Relaxed crystal structures

Na3CuFe2O6 (C2/m), relaxed in r2SCAN+U:
{"group": "C2/m", "cell": {"a": 5.21, "b": 9.023, "c": 5.603, "beta": 108.03}, "sites": [["Cu", "2a", 0, 0, 0], ["Fe", "4g", 0, 0.3332, 0], ["Na", "2d", 0, 0.5, 0.5], ["Na", "4h", 0, 0.1643, 0.5], ["O", "4i", 0.7362, 0, 0.2027], ["O", "8j", 0.2336, 0.1658, 0.2039]]}

SmMnAlO5 (Pbam), relaxed in r2SCAN+U:
{"group": "Pbam", "cell": {"a": 7.33, "b": 8.452, "c": 5.623}, "sites": [["Sm", "4g", 0.1354, 0.33, 0], ["Mn", "4e", 0, 0, 0.257], ["Al", "4h", 0.1071, 0.6408, 0.5], ["O", "4f", 0, 0.5, 0.2833], ["O", "4g", 0.1579, 0.0528, 0], ["O", "4h", 0.1601, 0.0681, 0.5], ["O", "8i", 0.0999, 0.7911, 0.2564]]}
